Relaxed structures from a DFT study of these cases:
- I in place of one N atom in the top plane of the TiN(100) surface
- I in place of one N atom 4.3 Å below the TiN(100) surface

They can include metastable forms, forms that only their symmetry keeps from distorting, and reference structures, such as a clean host or a free molecule. Many lattices were held, and may come from another functional. Learned potentials proposed many of the starting structures, and made any amorphous part.

A slab (1 I, 47 N and 48 Ti atoms), relaxed in rev-vdW-DF2 with the first 32 atoms held:
96
Lattice="8.4645 0 0 0 8.4645 0 0 0 24.1" pbc="T T F"
N 0 0 5.5
Ti 2.116 0 5.5
N 4.232 0 5.5
Ti 6.348 0 5.5
Ti 0 2.116 5.5
N 2.116 2.116 5.5
Ti 4.232 2.116 5.5
N 6.348 2.116 5.5
N 0 4.232 5.5
Ti 2.116 4.232 5.5
N 4.232 4.232 5.5
Ti 6.348 4.232 5.5
Ti 0 6.348 5.5
N 2.116 6.348 5.5
Ti 4.232 6.348 5.5
N 6.348 6.348 5.5
Ti 0 0 7.616
N 2.116 0 7.616
Ti 4.232 0 7.616
N 6.348 0 7.616
N 0 2.116 7.616
Ti 2.116 2.116 7.616
N 4.232 2.116 7.616
Ti 6.348 2.116 7.616
Ti 0 4.232 7.616
N 2.116 4.232 7.616
Ti 4.232 4.232 7.616
N 6.348 4.232 7.616
N 0 6.348 7.616
Ti 2.116 6.348 7.616
N 4.232 6.348 7.616
Ti 6.348 6.348 7.616
N 0 0.001 9.735
Ti 2.117 0.001 9.718
N 4.232 0 9.736
Ti 6.348 0.001 9.718
Ti 0 2.116 9.723
N 2.117 2.116 9.736
Ti 4.232 2.116 9.72
N 6.348 2.116 9.736
N 0 4.231 9.735
Ti 2.117 4.232 9.718
N 4.232 4.232 9.736
Ti 6.348 4.232 9.718
Ti 0 6.348 9.731
N 2.117 6.348 9.735
Ti 4.232 6.348 9.723
N 6.348 6.348 9.735
N 2.116 0 11.816
N 6.348 0 11.816
N 0 2.116 11.812
N 4.232 2.116 11.802
N 2.116 4.232 11.816
N 6.348 4.232 11.816
N 0 6.348 11.821
N 4.232 6.348 11.812
Ti 0 0.002 11.864
Ti 4.232 0.013 11.858
Ti 2.13 2.116 11.858
Ti 6.335 2.116 11.857
Ti 0 4.23 11.864
Ti 4.232 4.219 11.858
Ti 2.118 6.348 11.864
Ti 6.346 6.348 11.864
Ti 0 2.116 13.888
Ti 4.232 2.116 13.886
Ti 2.085 4.263 13.927
Ti 6.379 4.263 13.927
Ti 0 6.348 13.866
Ti 4.232 6.348 13.888
Ti 2.085 8.433 13.927
Ti 6.38 8.433 13.927
N 0 0.003 13.981
N 4.232 0.006 13.962
N 2.122 2.116 13.962
N 6.342 2.116 13.962
N 0 4.229 13.981
N 4.232 4.226 13.962
N 2.119 6.348 13.981
N 6.346 6.348 13.981
Ti 4.232 0.038 15.93
Ti 2.155 2.116 15.93
Ti 6.31 2.116 15.93
Ti 4.232 4.193 15.93
Ti 0 0.12 15.98
Ti 0 4.111 15.98
Ti 2.237 6.348 15.98
Ti 6.228 6.348 15.98
N 0 2.116 16.093
N 4.232 2.116 16.114
N 2.109 4.239 16.108
N 6.355 4.239 16.108
N 4.232 6.348 16.093
N 2.109 8.457 16.108
N 6.356 8.457 16.108
I 0 6.345 18.067

A slab (1 I, 47 N and 48 Ti atoms), relaxed in rev-vdW-DF2 with the first 32 atoms held:
96
Lattice="8.4645 0 0 0 8.4645 0 0 0 24.1" pbc="T T F"
N 0 0 5.5
Ti 2.116 0 5.5
N 4.232 0 5.5
Ti 6.348 0 5.5
Ti 0 2.116 5.5
N 2.116 2.116 5.5
Ti 4.232 2.116 5.5
N 6.348 2.116 5.5
N 0 4.232 5.5
Ti 2.116 4.232 5.5
N 4.232 4.232 5.5
Ti 6.348 4.232 5.5
Ti 0 6.348 5.5
N 2.116 6.348 5.5
Ti 4.232 6.348 5.5
N 6.348 6.348 5.5
Ti 0 0 7.616
N 2.116 0 7.616
Ti 4.232 0 7.616
N 6.348 0 7.616
N 0 2.116 7.616
Ti 2.116 2.116 7.616
N 4.232 2.116 7.616
Ti 6.348 2.116 7.616
Ti 0 4.232 7.616
N 2.116 4.232 7.616
Ti 4.232 4.232 7.616
N 6.348 4.232 7.616
N 0 6.348 7.616
Ti 2.116 6.348 7.616
N 4.232 6.348 7.616
Ti 6.348 6.348 7.616
N 4.231 0 9.743
Ti 6.348 0.008 9.726
N 2.114 2.115 9.73
Ti 4.239 2.113 9.72
N 6.35 2.114 9.735
Ti 8.457 2.117 9.725
N -0.001 4.234 9.743
Ti 2.113 4.234 9.746
N 4.234 4.231 9.728
Ti 6.351 4.226 9.72
N 2.116 6.348 9.721
Ti 0.002 6.35 9.733
Ti 4.23 6.351 9.746
N 6.349 6.35 9.73
Ti 2.114 8.463 9.733
N 0 0 9.759
N 6.347 0.006 11.828
Ti 2.096 2.094 11.84
N 4.234 2.113 11.812
N 8.458 2.117 11.828
N 2.114 4.231 11.816
N 6.352 4.23 11.812
Ti 2.094 6.371 11.776
N 4.233 6.35 11.816
Ti 6.371 6.369 11.84
Ti 6.364 2.1 11.85
Ti 4.228 4.237 11.852
Ti 0.007 4.258 11.885
N 0.002 6.356 11.855
Ti 0.016 8.448 11.919
N 2.108 8.463 11.855
Ti 4.207 8.458 11.885
Ti 2.139 4.149 13.818
Ti 4.316 6.325 13.818
Ti 0.029 2.145 13.94
Ti 4.212 2.138 13.898
Ti 6.327 4.253 13.898
Ti 6.32 8.435 13.94
N 4.207 0.005 14.002
N 8.456 0.009 14.035
Ti 2.108 0.111 14.007
N 2.116 2.14 14.001
N 6.356 2.109 13.957
N 4.246 4.218 13.96
N 8.46 4.258 14.002
N 6.324 6.348 14.001
Ti 8.353 6.357 14.007
I 2.339 6.125 15.6
Ti 6.399 2.066 15.924
Ti 8.416 0.049 16.017
Ti 4.18 0.189 15.987
N 4.314 2.095 16.041
N 6.37 4.151 16.041
Ti 8.276 4.284 15.987
Ti 2.078 2.229 16.111
Ti 4.354 4.11 16.05
Ti 6.236 6.386 16.111
N 2.104 0.295 16.218
N 0.008 2.184 16.152
N 8.169 6.361 16.218
N 6.281 8.457 16.152
N 2.661 3.777 17.362
N 4.687 5.804 17.361
Ti 3.123 5.341 18.133

A slab (1 I, 47 N and 48 Ti atoms), relaxed in rev-vdW-DF2 with the first 32 atoms held:
96
Lattice="8.4645 0 0 0 8.4645 0 0 0 24.1" pbc="T T F"
N 0 0 5.5
Ti 2.116 0 5.5
N 4.232 0 5.5
Ti 6.348 0 5.5
Ti 0 2.116 5.5
N 2.116 2.116 5.5
Ti 4.232 2.116 5.5
N 6.348 2.116 5.5
N 0 4.232 5.5
Ti 2.116 4.232 5.5
N 4.232 4.232 5.5
Ti 6.348 4.232 5.5
Ti 0 6.348 5.5
N 2.116 6.348 5.5
Ti 4.232 6.348 5.5
N 6.348 6.348 5.5
Ti 0 0 7.616
N 2.116 0 7.616
Ti 4.232 0 7.616
N 6.348 0 7.616
N 0 2.116 7.616
Ti 2.116 2.116 7.616
N 4.232 2.116 7.616
Ti 6.348 2.116 7.616
Ti 0 4.232 7.616
N 2.116 4.232 7.616
Ti 4.232 4.232 7.616
N 6.348 4.232 7.616
N 0 6.348 7.616
Ti 2.116 6.348 7.616
N 4.232 6.348 7.616
Ti 6.348 6.348 7.616
N 4.234 0.002 9.728
Ti 6.351 0.006 9.72
N 2.114 2.117 9.73
Ti 4.239 2.119 9.72
N 6.35 2.118 9.735
Ti 8.457 2.115 9.725
Ti 2.115 4.235 9.733
N 4.231 4.232 9.743
Ti 6.347 4.225 9.725
Ti 0.002 6.347 9.733
N 2.116 6.349 9.722
Ti 4.23 6.346 9.747
N 6.349 6.346 9.73
N 0 8.463 9.743
Ti 2.114 8.462 9.747
N 0 4.232 9.759
N 2.115 0 11.817
N 6.352 0.002 11.812
Ti 2.095 2.137 11.839
N 4.234 2.119 11.812
N 8.458 2.115 11.827
N 6.348 4.226 11.827
Ti 2.093 6.325 11.778
N 4.232 6.347 11.817
Ti 6.369 6.327 11.839
Ti 6.364 2.132 11.851
Ti 0.017 4.25 11.918
N 2.109 4.233 11.855
Ti 4.207 4.239 11.885
N 0.001 6.341 11.856
Ti 0.007 8.439 11.885
Ti 4.229 8.461 11.853
Ti 2.141 0.083 13.819
Ti 4.315 6.373 13.819
Ti 0.029 2.087 13.939
Ti 4.213 2.095 13.897
Ti 6.319 4.262 13.939
Ti 6.327 8.445 13.897
N 4.246 0.014 13.962
N 2.117 2.092 14.001
N 6.356 2.124 13.956
Ti 2.107 4.12 14.009
N 4.206 4.228 14.002
N 8.456 4.223 14.035
N 6.324 6.349 14.001
Ti 8.351 6.339 14.009
N 8.46 8.439 14.002
I 2.342 6.576 15.61
Ti 6.401 2.168 15.923
N 6.372 0.083 16.04
N 4.316 2.139 16.04
Ti 4.18 4.044 15.987
Ti 8.415 4.183 16.016
Ti 8.276 8.413 15.986
Ti 4.357 0.125 16.051
Ti 2.078 2.003 16.112
Ti 6.236 6.309 16.112
N 0.008 2.049 16.152
N 2.103 3.936 16.214
N 6.281 4.241 16.152
N 8.168 6.335 16.213
N 2.668 0.463 17.367
N 4.695 6.9 17.366
Ti 3.137 7.369 18.145

A slab (1 I, 47 N and 48 Ti atoms), relaxed in rev-vdW-DF2 with the first 32 atoms held:
96
Lattice="8.4645 0 0 0 8.4645 0 0 0 24.1" pbc="T T F"
N 0 0 5.5
Ti 2.116 0 5.5
N 4.232 0 5.5
Ti 6.348 0 5.5
Ti 0 2.116 5.5
N 2.116 2.116 5.5
Ti 4.232 2.116 5.5
N 6.348 2.116 5.5
N 0 4.232 5.5
Ti 2.116 4.232 5.5
N 4.232 4.232 5.5
Ti 6.348 4.232 5.5
Ti 0 6.348 5.5
N 2.116 6.348 5.5
Ti 4.232 6.348 5.5
N 6.348 6.348 5.5
Ti 0 0 7.616
N 2.116 0 7.616
Ti 4.232 0 7.616
N 6.348 0 7.616
N 0 2.116 7.616
Ti 2.116 2.116 7.616
N 4.232 2.116 7.616
Ti 6.348 2.116 7.616
Ti 0 4.232 7.616
N 2.116 4.232 7.616
Ti 4.232 4.232 7.616
N 6.348 4.232 7.616
N 0 6.348 7.616
Ti 2.116 6.348 7.616
N 4.232 6.348 7.616
Ti 6.348 6.348 7.616
Ti 4.232 2.116 9.517
Ti 0 2.116 9.728
Ti 0 6.348 9.727
Ti 4.232 6.349 9.728
N 2.115 2.116 9.752
N 6.349 2.116 9.752
N 0 4.235 9.766
Ti 2.108 4.24 9.756
N 4.232 4.233 9.752
Ti 6.356 4.24 9.756
N 2.114 6.348 9.766
N 6.351 6.348 9.766
N 0 8.462 9.766
Ti 2.108 8.457 9.757
N 4.232 8.464 9.752
Ti 6.356 8.456 9.756
Ti 1.828 2.116 11.849
Ti 6.637 2.116 11.849
Ti 4.232 4.52 11.849
Ti 4.232 8.176 11.849
N 0 2.116 11.894
N 2.113 4.235 11.885
N 6.351 4.235 11.885
Ti 0 4.26 11.934
N 0 6.348 11.873
Ti 2.088 6.348 11.934
N 4.232 6.348 11.894
Ti 6.376 6.348 11.934
Ti 0 8.436 11.934
N 2.113 8.462 11.885
N 6.351 8.462 11.885
I 4.232 2.116 12.073
Ti 2.132 0.016 14.027
Ti 6.332 0.016 14.026
Ti 2.132 4.216 14.026
Ti 6.332 4.216 14.026
Ti 0 6.348 14.014
N 4.232 0.002 14.121
Ti 0 2.116 14.066
N 2.118 2.116 14.121
N 6.346 2.116 14.121
N 0 4.233 14.062
N 4.232 4.23 14.121
N 2.115 6.348 14.062
Ti 4.232 6.348 14.066
N 6.349 6.348 14.062
N 0 8.463 14.062
Ti 4.232 2.116 14.522
Ti 0 4.235 16.047
Ti 2.113 6.348 16.047
Ti 6.351 6.348 16.047
Ti 0 8.461 16.047
Ti 4.232 0.021 16.17
N 0 2.116 16.221
Ti 2.137 2.116 16.17
Ti 6.326 2.116 16.17
N 2.099 4.249 16.242
Ti 4.232 4.21 16.17
N 6.365 4.249 16.242
N 0 6.348 16.196
N 4.232 6.348 16.221
N 2.099 8.447 16.242
N 6.365 8.448 16.242
N 4.232 2.116 16.608
